Relaxed structures: P-6m2 WC(10-10) on Fm-3m Ag(100)

1 cell of WC(10-10) on 1 of Ag(100), with [1-210] along [011]; the film is strained by +1.9% and −0.6% in the plane and −0.4% along its normal. The learned potential PET-MAD placed the film on the substrate, for up to three pairs of terminations. DFT then relaxed up to 6 Å on each side of the interface, with the rest of the substrate held and the rest of the film rigid, and the same atoms of each slab alone.

The interface (6 Ag, 5 C and 5 W atoms), relaxed in r2SCAN+rVV10:
16
Lattice="2.8869 0 0 0 2.8869 0 0 0 35.84" pbc="T T F"
Ag 1.441 1.445 6.546
Ag 2.885 0 8.554
Ag 1.444 1.445 10.6
Ag 2.884 0.004 12.633
Ag 1.437 1.452 14.695
Ag 2.877 0.011 16.732
C 1.412 0.015 18.711
W 2.856 1.459 19.393
C 2.855 0.016 21.075
W 1.411 1.459 21.898
C 1.413 0.015 23.571
W 2.853 1.46 24.407
C 2.851 0.015 26.071
W 1.408 1.461 26.925
C 1.404 0.015 28.628
W 2.847 1.459 29.346

The strained slab of P-6m2 WC(10-10) alone (5 C and 5 W atoms), relaxed in r2SCAN+rVV10:
10
Lattice="2.8869 0 0 0 2.8869 0 0 0 24" pbc="T T F"
C 1.405 0.024 6.714
W 2.849 1.467 7.312
C 2.849 0.024 9.017
W 1.405 1.467 9.838
C 1.407 0.023 11.513
W 2.847 1.468 12.348
C 2.845 0.022 14.013
W 1.402 1.468 14.866
C 1.398 0.023 16.569
W 2.841 1.467 17.287
